Relaxed structures from a DFT study of interstitial H in amorphous Ga-Zn oxide (Ga:Zn = 1:1)

They can include metastable forms and reference structures, such as a clean host or a free molecule. Learned potentials proposed many of the starting structures, and made any amorphous part.

A periodic cell (Ga36HO90Zn36, charge -1), relaxed in r2SCAN:
163
Lattice="12.65 0 0 0 12.65 0 0 0 12.65" pbc="T T T"
O 7.872 7.162 0.124
O 5.419 3.464 0.153
O 7.207 10.03 0.181
Zn 10.692 0.172 0.379
O 10.14 9.242 0.401
O 5.635 0.485 0.498
Ga 6.534 8.352 0.614
O 11.212 6.599 0.727
Ga 3.942 12.332 0.74
Ga 9.272 3.161 0.811
Zn 7.082 11.884 0.936
O 10.707 1.988 1.042
Ga 3.952 4.248 0.963
O 4.284 10.523 0.993
Zn 9.546 7.481 1.059
Ga 6.193 2.138 1.15
O 2.607 2.971 1.155
Zn 2.533 9.479 1.185
Zn 11.708 9.851 1.236
O 0.894 10.608 1.248
O 1.173 5.851 1.31
O 7.927 2.223 1.745
O 9.644 4.609 1.877
Ga 12.073 5.571 1.985
O 11.293 11.819 1.976
O 4.017 5.66 2.111
O 0.607 1.143 2.325
O 3.389 0.293 2.397
O 6.174 8.351 2.427
Ga 11.706 2.217 2.522
Ga 0.454 11.946 2.461
Ga 2.37 1.795 2.555
Ga 2.368 6.418 2.551
O 2.397 8.258 2.672
O 5.317 2.448 2.774
O 12.386 3.899 2.795
O 6.514 11.905 2.879
Zn 5.499 6.612 2.999
O 9.091 7.298 2.984
Ga 8.615 5.421 3.138
O 11.652 9.194 3.099
Zn 5.227 10.175 3.077
O 6.77 5.141 3.187
Zn 5.118 0.542 3.367
Zn 10.337 11.152 3.438
O 11.846 6.42 3.649
Zn 8.527 1.917 3.664
Zn 0.845 9.25 3.785
Ga 10.683 7.834 3.873
Zn 7.663 8.553 3.943
Ga 6.077 3.615 4.025
O 9.056 0.116 4.083
O 10.602 2.228 4.055
O 0.973 11.212 4.05
O 2.308 2.48 4.229
O 2.011 5.622 4.184
O 8.969 10.054 4.17
Zn 1.062 3.89 4.3
O 3.717 10.314 4.29
Ga 7.668 11.461 4.388
Zn 3.342 8.505 4.641
Zn 10.957 4.13 4.734
O 6.443 9.97 4.672
O 9.287 4.941 4.75
O 4.622 6.982 4.775
O 7.367 2.764 4.993
O 4.423 0.737 5.164
O 4.647 3.847 5.171
Zn 0.471 6.481 5.241
O 11.105 11.547 5.232
Ga 10.606 0.763 5.339
O 1.509 8.225 5.309
Zn 3.528 5.426 5.377
O 7.487 7.346 5.431
Ga 3.62 2.355 5.547
Zn 3.334 11.638 5.594
O 12.546 4.505 5.702
O 10.57 8.246 5.669
Ga 0.31 11.755 5.722
O 12.443 0.951 5.771
Zn 10.072 10.076 6.01
O 7.319 12.092 6.135
Zn 8.449 5.869 6.201
Ga 5.898 6.919 6.171
Zn 6.105 9.977 6.518
Zn 5.686 0.341 6.58
O 1.914 12.465 6.604
O 9.649 1.232 6.871
Zn 7.246 3.25 6.93
O 6.602 5.328 7.015
O 0.324 10.424 7.101
O 4.718 11.274 7.1
Ga 0.994 1.417 7.212
O 2.768 2.556 7.152
O 3.243 5.625 7.249
O 12.595 6.844 7.216
Zn 0.994 8.587 7.163
Ga 10.843 7.4 7.307
O 5.162 8.124 7.35
Ga 8.594 12.445 7.425
O 9.826 5.92 7.465
O 6.059 1.888 7.616
H 0.25 2.709 7.642
Zn 0.025 4.805 7.598
O 9.5 10.879 7.631
O 7.081 9.752 8.149
Zn 3.47 7.271 8.244
Ga 3.017 4.069 8.263
Zn 10.134 2.286 8.472
O 10.347 8.56 8.617
Ga 1.104 11.274 8.557
O 8.501 3.476 8.674
O 2.152 8.554 8.693
O 0.448 0.355 8.801
Zn 5.956 5.363 8.834
Ga 8.77 9.55 8.839
O 11.364 3.863 8.925
Ga 4.442 11.136 8.897
O 1.386 4.456 9.012
O 7.895 0.199 9.092
Zn 9.811 5.034 9.127
Ga 6.038 8.504 9.12
Ga 6.331 1.153 9.27
O 4.543 4.142 9.288
O 2.726 11.575 9.358
O 4.981 6.932 9.625
O 5.079 12.622 9.803
O 10.456 1.064 9.91
O 7.695 8.129 9.944
O 4.931 9.734 9.964
O 0.415 10.304 10.026
Zn 11.332 9.459 10.051
Ga 0.11 3.768 10.157
Zn 3.257 0.509 10.321
Ga 12.173 0.735 10.362
O 7.122 5.257 10.435
O 9.489 10.404 10.417
Ga 7.843 3.544 10.454
Ga 1.456 8.619 10.453
Zn 9.16 12.474 10.503
O 6.369 2.444 10.574
O 9.877 6.182 10.704
O 3.243 2.32 10.808
O 12.342 7.995 10.932
Ga 4.712 3.363 10.966
Ga 8.127 6.701 10.994
O 2.401 7.086 11.023
O 0.371 2.227 11.081
Ga 4.168 6.702 11.267
O 12.595 5.033 11.467
Ga 11.492 6.505 11.548
O 9.068 3.289 11.701
O 2.32 9.63 11.847
Zn 4.28 9.697 11.752
O 12.094 12.253 11.8
O 3.644 4.998 11.905
Zn 1.12 11.237 11.87
Zn 1.642 5.691 12.069
O 2.551 0.053 12.232
Zn 1.928 2.029 12.2
Ga 8.924 10.254 12.183
O 4.98 7.92 12.381
O 8.872 12.126 12.505

A periodic cell (Ga36HO90Zn36, charge -1), relaxed in HSE06:
163
Lattice="12.65 0 0 0 12.65 0 0 0 12.65" pbc="T T T"
O 5.409 3.454 0.15
O 7.875 7.171 0.112
O 7.218 10.025 0.189
Zn 10.698 0.173 0.381
O 10.146 9.237 0.393
O 5.638 0.485 0.506
Ga 6.538 8.352 0.613
O 11.204 6.565 0.718
Ga 3.945 12.335 0.739
Ga 9.264 3.157 0.818
Zn 7.079 11.877 0.937
Ga 3.95 4.246 0.958
O 4.279 10.531 0.977
O 10.699 1.988 1.053
Ga 6.193 2.14 1.147
Zn 9.55 7.476 1.054
O 2.604 2.972 1.151
Zn 2.535 9.494 1.191
O 1.177 5.856 1.313
Zn 11.699 9.852 1.258
O 0.893 10.615 1.255
O 7.922 2.215 1.744
O 9.615 4.601 1.881
Ga 12.086 5.579 1.987
O 11.292 11.812 1.979
O 4.014 5.657 2.102
O 0.6 1.142 2.333
O 3.389 0.306 2.385
O 6.18 8.346 2.424
Ga 2.362 1.797 2.548
Ga 11.704 2.221 2.523
Ga 2.373 6.42 2.549
Ga 0.448 11.947 2.464
O 2.396 8.255 2.669
O 5.327 2.451 2.769
O 12.377 3.903 2.789
O 6.512 11.902 2.888
Zn 5.497 6.608 3
O 9.1 7.296 2.982
Ga 8.611 5.425 3.143
O 11.655 9.184 3.104
Zn 5.242 10.17 3.095
O 6.769 5.141 3.192
Zn 5.114 0.551 3.359
Zn 10.327 11.188 3.452
O 11.848 6.424 3.644
Zn 8.528 1.916 3.667
Zn 0.844 9.257 3.788
Ga 10.683 7.832 3.873
Zn 7.67 8.557 3.949
Ga 6.075 3.616 4.021
O 9.054 0.119 4.095
O 10.612 2.22 4.059
O 0.962 11.219 4.053
O 2.307 2.489 4.214
O 2.015 5.627 4.18
O 8.968 10.066 4.167
Zn 1.06 3.901 4.29
O 3.725 10.307 4.293
Ga 7.665 11.462 4.395
Zn 3.333 8.499 4.636
Zn 10.956 4.129 4.725
O 9.292 4.95 4.748
O 6.454 9.97 4.686
O 4.625 6.981 4.78
O 7.367 2.777 4.988
O 4.428 0.747 5.16
O 4.643 3.84 5.157
Zn 0.47 6.483 5.236
O 11.111 11.559 5.239
O 1.506 8.227 5.308
Ga 10.61 0.769 5.356
Zn 3.534 5.424 5.375
O 7.477 7.339 5.422
Ga 3.611 2.354 5.533
Zn 3.346 11.642 5.592
O 12.546 4.503 5.698
O 10.559 8.247 5.664
Ga 0.317 11.768 5.728
O 12.436 0.955 5.797
Zn 10.073 10.084 6.002
O 7.318 12.102 6.134
Zn 8.446 5.873 6.196
Ga 5.898 6.915 6.173
Zn 6.103 9.976 6.53
Zn 5.683 0.343 6.577
O 1.92 12.486 6.578
O 9.647 1.224 6.879
Zn 7.225 3.248 6.929
O 6.598 5.328 7.017
O 2.773 2.568 7.139
O 0.346 10.437 7.102
O 4.72 11.276 7.102
Ga 1.002 1.407 7.221
O 3.254 5.629 7.247
O 12.578 6.853 7.203
Zn 0.99 8.59 7.162
Ga 10.831 7.406 7.3
O 5.175 8.117 7.357
Ga 8.588 12.443 7.426
O 9.808 5.942 7.473
O 6.063 1.879 7.626
Zn 0.022 4.821 7.592
O 9.486 10.877 7.624
H 0.274 2.695 7.691
O 7.085 9.748 8.156
Ga 3.02 4.073 8.25
Zn 3.478 7.272 8.253
Zn 10.128 2.281 8.485
O 10.346 8.569 8.606
Ga 1.092 11.261 8.58
O 8.502 3.473 8.688
O 2.136 8.534 8.699
O 0.446 0.34 8.806
Zn 5.95 5.365 8.841
Ga 8.77 9.55 8.839
O 11.37 3.866 8.912
Ga 4.439 11.135 8.894
O 1.39 4.46 8.994
O 7.895 0.198 9.093
Zn 9.81 5.029 9.117
Ga 6.042 8.507 9.125
Ga 6.336 1.149 9.276
O 4.535 4.144 9.289
O 2.726 11.576 9.342
O 4.983 6.937 9.634
O 5.083 12.617 9.795
O 10.46 1.057 9.917
O 7.696 8.12 9.936
O 4.929 9.736 9.957
O 0.408 10.29 10.035
Ga 0.118 3.77 10.135
Zn 11.327 9.436 10.058
Zn 3.271 0.5 10.325
Ga 12.177 0.741 10.361
O 7.129 5.257 10.433
O 9.483 10.393 10.421
Ga 7.838 3.544 10.46
Ga 1.451 8.608 10.459
Zn 9.164 12.46 10.497
O 6.363 2.449 10.567
O 9.876 6.176 10.7
O 3.25 2.315 10.806
O 12.341 7.976 10.932
Ga 4.708 3.363 10.961
Ga 8.129 6.7 10.989
O 2.41 7.091 11.038
O 0.378 2.234 11.061
Ga 4.172 6.703 11.272
O 12.607 5.033 11.444
Ga 11.489 6.487 11.543
O 9.045 3.283 11.714
Zn 4.269 9.688 11.745
O 2.311 9.623 11.848
O 12.107 12.27 11.801
O 3.654 5.002 11.906
Zn 1.123 11.237 11.88
Zn 1.643 5.694 12.069
O 2.563 0.054 12.227
Zn 1.932 2.028 12.188
Ga 8.928 10.25 12.187
O 4.991 7.921 12.377
O 8.881 12.116 12.503

A periodic cell (Ga36HO90Zn36, charge +1), relaxed in r2SCAN:
163
Lattice="12.65 0 0 0 12.65 0 0 0 12.65" pbc="T T T"
O 5.413 3.446 0.137
O 7.884 7.153 0.128
O 7.183 10.009 0.159
O 10.142 9.203 0.302
Zn 10.635 0.132 0.436
O 5.63 0.5 0.502
O 11.211 6.533 0.648
Ga 6.531 8.328 0.606
Ga 3.947 12.306 0.729
Ga 9.288 3.173 0.855
O 4.261 10.492 0.929
Zn 7.059 11.861 0.938
Ga 3.954 4.2 0.973
Zn 9.577 7.471 1.038
O 10.675 1.946 1.116
Zn 2.546 9.414 1.138
Ga 6.21 2.149 1.156
O 2.591 2.934 1.165
O 0.899 10.54 1.199
O 1.107 5.751 1.318
Zn 11.647 9.817 1.252
O 7.895 2.393 1.813
O 9.767 4.62 1.926
Ga 11.97 5.481 1.967
O 11.293 11.734 1.982
O 4.003 5.603 2.12
O 3.34 0.244 2.382
O 0.588 1.065 2.433
O 6.181 8.31 2.421
Ga 0.458 11.86 2.407
Ga 2.332 6.306 2.543
Ga 2.348 1.76 2.557
Ga 11.696 2.155 2.581
O 2.42 8.154 2.622
O 5.266 2.457 2.759
O 6.329 11.769 2.807
O 12.389 3.833 2.852
Zn 5.475 6.585 2.975
O 9.088 7.301 2.98
O 11.731 9.002 2.994
Zn 5.218 10.073 3.008
Ga 8.612 5.416 3.123
O 6.772 5.139 3.175
Zn 5.102 0.534 3.287
Zn 10.278 11.569 3.549
O 8.755 0.073 3.581
Zn 0.887 9.057 3.642
O 11.752 6.287 3.672
Zn 8.568 1.924 3.798
Ga 10.698 7.803 3.87
Zn 7.73 8.539 3.945
Ga 6.08 3.605 3.995
O 0.918 11.005 3.958
O 10.647 2.182 4.161
O 2.02 5.545 4.199
O 9.088 10.133 4.198
O 3.721 10.204 4.219
O 2.281 2.353 4.289
Ga 7.601 11.442 4.265
Zn 1.057 3.804 4.404
Zn 11.006 4.316 4.576
Zn 3.355 8.415 4.631
O 6.497 9.916 4.645
O 9.232 4.865 4.736
O 4.659 6.927 4.804
O 7.317 2.747 5.022
O 4.485 0.716 5.124
O 4.655 3.848 5.187
Zn 0.508 6.462 5.258
O 1.514 8.183 5.308
O 11.283 12.054 5.291
H 1.771 0.729 5.379
Zn 3.521 5.422 5.43
Ga 3.693 2.328 5.517
O 7.582 7.381 5.497
Zn 3.502 11.581 5.466
Ga 0.366 11.512 5.615
Ga 11.034 1.218 5.732
O 12.539 4.597 5.702
O 10.666 8.309 5.659
Zn 9.95 10.091 5.941
O 7.405 12.122 6.038
O 1.85 12.631 6.003
Zn 8.514 5.847 6.206
Ga 5.966 6.928 6.165
O 12.586 1.915 6.327
Zn 5.792 0.368 6.517
Zn 6.165 9.962 6.488
O 9.645 1.332 6.916
Zn 7.167 3.303 6.925
O 6.635 5.338 7.041
O 4.763 11.288 7.014
O 0.52 10.493 7.116
O 2.861 2.457 7.169
Zn 1.063 8.557 7.172
O 3.093 5.601 7.304
O 12.613 6.862 7.297
Ga 10.872 7.463 7.309
O 5.19 8.114 7.342
O 9.983 5.872 7.402
Ga 8.646 12.47 7.358
O 6.017 1.907 7.603
Zn 12.289 4.854 7.551
O 9.561 10.906 7.576
Ga 1.103 1.892 7.683
O 7.085 9.814 8.15
Ga 3.042 4.023 8.257
Zn 3.497 7.269 8.268
Zn 9.969 2.281 8.605
O 10.343 8.588 8.62
O 8.438 3.536 8.737
O 1.219 3.621 8.669
O 2.179 8.576 8.706
Ga 1.071 11.353 8.657
Ga 8.773 9.578 8.82
Ga 4.484 11.149 8.82
O 0.538 0.54 8.875
O 11.291 3.822 8.914
Zn 5.978 5.379 8.864
O 7.942 0.264 9.024
Zn 9.726 5.063 9.107
Ga 6.043 8.519 9.103
O 2.772 11.734 9.12
Ga 6.348 1.165 9.245
O 4.515 4.182 9.307
O 4.984 6.938 9.623
O 5.142 12.586 9.791
O 10.467 1.023 9.934
O 7.697 8.131 9.906
O 4.887 9.734 9.898
O 0.388 10.387 10.043
Ga 0.016 3.706 10.15
Zn 11.304 9.501 10.094
Zn 3.345 0.489 10.338
Ga 1.471 8.591 10.448
O 9.467 10.43 10.393
Ga 12.155 0.761 10.484
Ga 7.809 3.572 10.54
O 7.089 5.279 10.494
Zn 9.114 12.472 10.506
O 6.35 2.448 10.56
O 9.87 6.208 10.657
O 3.218 2.322 10.762
O 12.348 8.055 10.914
Ga 4.695 3.357 10.975
Ga 8.121 6.728 10.996
O 2.401 7.036 10.982
O 0.29 2.272 11.218
O 0.052 5.167 11.189
Ga 4.172 6.677 11.268
Ga 11.498 6.542 11.475
O 9.086 3.303 11.735
Zn 4.304 9.694 11.71
O 2.332 9.615 11.789
O 3.631 4.976 11.919
Zn 1.116 11.214 11.908
O 12.095 12.256 11.876
Zn 1.652 5.698 12.121
O 2.572 0.037 12.187
Zn 1.947 2.013 12.188
Ga 8.894 10.239 12.164
O 4.977 7.91 12.364
O 8.842 12.113 12.495

A periodic cell (Ga36HO90Zn36, charge +1), relaxed in HSE06:
163
Lattice="12.65 0 0 0 12.65 0 0 0 12.65" pbc="T T T"
O 5.399 3.438 0.134
O 7.886 7.162 0.117
O 7.193 10.006 0.163
O 10.141 9.204 0.308
Zn 10.639 0.131 0.442
O 5.632 0.5 0.512
O 11.209 6.51 0.639
Ga 6.536 8.329 0.606
Ga 3.949 12.31 0.729
Ga 9.282 3.173 0.86
O 4.256 10.501 0.918
Zn 7.054 11.853 0.935
Ga 3.948 4.201 0.966
Zn 9.58 7.465 1.033
O 10.667 1.946 1.126
Zn 2.544 9.432 1.143
Ga 6.206 2.153 1.154
O 2.589 2.935 1.165
O 0.893 10.549 1.205
O 1.117 5.762 1.318
Zn 11.635 9.819 1.276
O 7.889 2.388 1.806
O 9.743 4.618 1.927
Ga 11.989 5.491 1.961
O 11.288 11.733 1.996
O 4 5.603 2.111
O 3.342 0.256 2.373
O 0.584 1.065 2.432
O 6.184 8.306 2.418
Ga 0.449 11.861 2.413
Ga 2.339 6.315 2.541
Ga 2.342 1.76 2.551
Ga 11.696 2.158 2.578
O 2.418 8.157 2.621
O 5.272 2.458 2.756
O 12.386 3.836 2.832
O 6.333 11.771 2.815
Zn 5.473 6.582 2.977
O 9.094 7.297 2.977
O 11.734 8.982 3
Zn 5.233 10.073 3.027
Ga 8.605 5.418 3.123
O 6.769 5.137 3.177
Zn 5.099 0.538 3.283
O 8.749 0.08 3.599
Zn 0.888 9.062 3.648
Zn 10.274 11.59 3.568
O 11.757 6.283 3.664
Zn 8.567 1.931 3.793
Ga 10.698 7.789 3.869
Zn 7.735 8.543 3.947
Ga 6.075 3.605 3.991
O 0.907 11.009 3.962
O 10.66 2.185 4.163
O 2.026 5.554 4.194
O 9.086 10.143 4.201
O 3.733 10.198 4.233
O 2.276 2.358 4.279
Ga 7.602 11.447 4.273
Zn 1.058 3.821 4.376
Zn 11.005 4.32 4.557
Zn 3.347 8.412 4.633
O 9.236 4.88 4.731
O 6.509 9.922 4.655
O 4.661 6.925 4.81
O 7.318 2.763 5.014
O 4.484 0.722 5.124
O 4.647 3.837 5.178
Zn 0.509 6.458 5.259
O 1.511 8.182 5.312
O 11.297 12.071 5.291
H 1.769 0.733 5.377
Zn 3.527 5.419 5.429
Ga 3.68 2.325 5.508
O 7.572 7.379 5.493
Zn 3.509 11.584 5.47
Ga 0.369 11.522 5.618
Ga 11.04 1.224 5.737
O 12.537 4.589 5.689
O 10.649 8.288 5.654
Zn 9.931 10.066 5.945
O 7.404 12.131 6.042
O 1.853 12.633 5.99
Zn 8.511 5.853 6.201
Ga 5.966 6.925 6.169
O 12.586 1.905 6.35
Zn 5.787 0.368 6.519
Zn 6.159 9.963 6.496
O 9.656 1.32 6.921
Zn 7.141 3.303 6.918
O 6.63 5.338 7.044
O 4.764 11.29 7.021
O 0.529 10.507 7.118
O 2.858 2.459 7.163
Zn 1.052 8.561 7.174
O 3.098 5.594 7.304
O 12.6 6.861 7.286
Ga 10.863 7.454 7.306
O 5.196 8.104 7.348
O 9.967 5.878 7.411
Ga 8.648 12.468 7.357
Zn 12.291 4.849 7.537
O 6.022 1.899 7.613
O 9.546 10.899 7.57
Ga 1.107 1.894 7.692
O 7.089 9.8 8.15
Ga 3.046 4.02 8.251
Zn 3.5 7.264 8.276
Zn 9.97 2.277 8.608
O 10.341 8.594 8.602
O 1.228 3.618 8.671
O 2.162 8.553 8.71
Ga 1.074 11.356 8.664
O 8.443 3.529 8.755
Ga 8.77 9.572 8.823
Ga 4.485 11.152 8.823
O 0.551 0.543 8.886
O 11.302 3.825 8.908
Zn 5.973 5.379 8.873
O 7.945 0.26 9.024
Zn 9.73 5.053 9.107
Ga 6.043 8.52 9.105
O 2.775 11.732 9.118
Ga 6.359 1.165 9.251
O 4.51 4.179 9.308
O 4.984 6.94 9.631
O 5.148 12.588 9.784
O 10.475 1.017 9.936
O 7.696 8.121 9.898
O 4.891 9.738 9.893
O 0.385 10.387 10.04
Ga 0.021 3.711 10.142
Zn 11.307 9.49 10.079
Zn 3.357 0.485 10.343
O 9.463 10.415 10.396
Ga 12.159 0.77 10.486
Ga 7.807 3.572 10.546
O 7.098 5.279 10.492
Ga 1.467 8.588 10.452
Zn 9.124 12.457 10.497
O 6.348 2.452 10.557
O 9.871 6.209 10.654
O 3.224 2.32 10.762
O 12.347 8.046 10.907
Ga 4.693 3.354 10.971
Ga 8.124 6.727 10.992
O 2.41 7.049 11.001
O 0.292 2.281 11.21
O 0.059 5.171 11.175
Ga 4.175 6.68 11.274
Ga 11.498 6.536 11.468
O 9.071 3.307 11.747
Zn 4.293 9.684 11.706
O 2.323 9.615 11.789
O 3.636 4.981 11.919
Zn 1.116 11.217 11.914
O 12.104 12.272 11.878
Zn 1.654 5.7 12.115
O 2.583 0.04 12.185
Zn 1.95 2.013 12.181
Ga 8.899 10.236 12.168
O 4.988 7.911 12.361
O 8.851 12.103 12.49

A periodic cell (Ga36HO90Zn36, charge +1), relaxed in r2SCAN:
163
Lattice="12.65 0 0 0 12.65 0 0 0 12.65" pbc="T T T"
O 5.431 3.429 0.121
O 7.891 7.121 0.059
O 7.211 10.004 0.113
O 10.154 9.218 0.298
Zn 10.676 0.122 0.396
O 5.622 0.48 0.446
Ga 6.554 8.318 0.541
O 11.168 6.512 0.681
Ga 3.945 12.307 0.704
Ga 9.301 3.151 0.754
Ga 3.967 4.233 0.903
O 4.289 10.498 0.94
Zn 7.051 11.85 0.864
Zn 9.557 7.497 0.992
O 10.68 1.931 1.093
Ga 6.192 2.111 1.131
O 2.619 2.958 1.132
Zn 2.555 9.443 1.127
Zn 11.671 9.822 1.235
O 0.907 10.564 1.21
O 1.173 5.896 1.307
O 7.935 2.241 1.653
O 9.661 4.524 1.943
Ga 12.081 5.55 1.939
O 11.295 11.733 1.976
O 4.048 5.622 2.072
O 3.366 0.272 2.358
O 0.594 1.082 2.384
O 6.214 8.324 2.361
Ga 0.459 11.88 2.423
Ga 2.351 1.774 2.516
Ga 11.73 2.201 2.521
Ga 2.424 6.399 2.522
O 2.486 8.235 2.631
O 12.441 3.874 2.733
O 5.407 2.397 2.814
O 6.397 11.823 2.782
Zn 5.498 6.617 2.948
O 9.1 7.284 2.946
Ga 8.569 5.46 3.038
O 11.775 8.951 2.955
Zn 5.198 10.131 2.979
O 6.759 5.134 3.202
Zn 5.085 0.499 3.332
Zn 8.579 1.888 3.503
Zn 10.289 11.521 3.535
O 11.704 6.224 3.69
Zn 0.914 9.101 3.651
O 8.838 0.086 3.815
Ga 10.709 7.795 3.841
Zn 7.707 8.572 3.863
O 0.915 11.044 3.99
O 10.681 2.275 4.116
Ga 6.089 3.601 4.064
O 2.276 2.462 4.194
Zn 1.112 3.933 4.248
O 2.074 5.637 4.166
O 9.074 10.115 4.161
O 3.72 10.318 4.242
Ga 7.589 11.442 4.278
Zn 11.06 4.35 4.574
Zn 3.38 8.515 4.638
O 6.459 9.927 4.593
O 9.174 4.846 4.745
O 4.651 6.999 4.736
O 7.602 2.924 4.924
H 8.566 4.002 4.851
O 4.408 0.732 5.148
O 4.646 3.793 5.193
Zn 0.549 6.474 5.257
O 1.538 8.214 5.291
O 11.275 12.084 5.259
Zn 3.6 5.439 5.386
O 7.57 7.431 5.401
Ga 3.566 2.328 5.504
Zn 3.317 11.668 5.499
Ga 10.859 1.199 5.648
O 10.659 8.279 5.621
O 12.617 4.549 5.674
Ga 0.345 11.536 5.656
Zn 9.912 10.03 5.924
Ga 5.935 7.058 6.117
O 7.289 12.052 6.061
O 1.714 0.02 6.185
Zn 8.387 5.954 6.32
Zn 6.102 10.007 6.45
Zn 5.655 0.299 6.572
O 9.392 1.359 6.802
O 12.085 1.916 6.817
Zn 7.752 2.717 6.939
O 6.574 5.521 6.968
O 4.659 11.268 7.023
O 2.662 2.52 7.133
O 0.415 10.425 7.122
O 3.197 5.617 7.241
O 12.639 6.852 7.23
Zn 1.062 8.549 7.157
Ga 1.119 1.394 7.305
O 9.94 5.866 7.338
Ga 10.891 7.41 7.265
O 5.124 8.222 7.294
Ga 8.559 12.396 7.36
O 9.565 10.894 7.532
O 6.175 1.818 7.571
Zn 0.007 4.816 7.57
O 7.116 9.756 8.071
Zn 3.499 7.281 8.22
Ga 3.053 4.067 8.258
Zn 10.425 2.26 8.367
O 8.652 3.411 8.635
O 10.362 8.559 8.56
O 2.181 8.58 8.692
Ga 1.084 11.227 8.653
Zn 5.996 5.317 8.754
Ga 8.788 9.541 8.789
Ga 4.471 11.09 8.837
O 0.655 0.426 8.871
O 11.441 3.891 8.912
O 1.36 4.202 8.887
Zn 9.852 5.023 9.047
O 7.925 0.121 9.055
Ga 6.065 8.494 9.054
O 4.589 4.093 9.238
O 2.76 11.566 9.243
Ga 6.379 1.099 9.256
O 5.016 6.91 9.556
O 5.091 12.591 9.733
O 10.563 0.964 9.764
O 7.721 8.11 9.869
O 4.97 9.717 9.919
Zn 11.307 9.403 10.074
O 0.379 10.301 10.064
Ga 0.132 3.764 10.184
Zn 3.283 0.464 10.29
O 7.188 5.21 10.341
Ga 12.227 0.742 10.409
Ga 7.933 3.504 10.389
Ga 1.471 8.58 10.443
O 9.508 10.389 10.353
Zn 9.224 12.467 10.448
O 6.442 2.417 10.531
O 9.912 6.184 10.612
O 3.288 2.286 10.762
Ga 4.771 3.315 10.923
Ga 8.152 6.675 10.917
O 2.428 7.041 10.948
O 12.362 7.97 10.91
O 0.37 2.241 11.139
Ga 4.202 6.674 11.198
O 0.007 5.051 11.448
Ga 11.5 6.479 11.507
O 9.177 3.304 11.641
Zn 4.306 9.673 11.702
O 2.341 9.605 11.799
O 12.111 12.258 11.828
O 3.668 4.977 11.852
Zn 1.121 11.208 11.894
Zn 1.686 5.714 12.083
Ga 8.921 10.244 12.116
O 2.561 0.026 12.184
Zn 1.988 2.016 12.162
O 4.991 7.891 12.328
O 8.881 12.112 12.441
